Relaxed crystal structures

TiMn6Sn6 (P6/mmm), relaxed in r2SCAN:
{"group": "P6/mmm", "cell": {"a": 5.526, "c": 9.128}, "sites": [["Ti", "1a", 0, 0, 0], ["Mn", "6i", 0.5, 0, 0.2453], ["Sn", "2c", "1/3", "2/3", 0], ["Sn", "2d", "1/3", "2/3", 0.5], ["Sn", "2e", 0, 0, 0.3197]]}
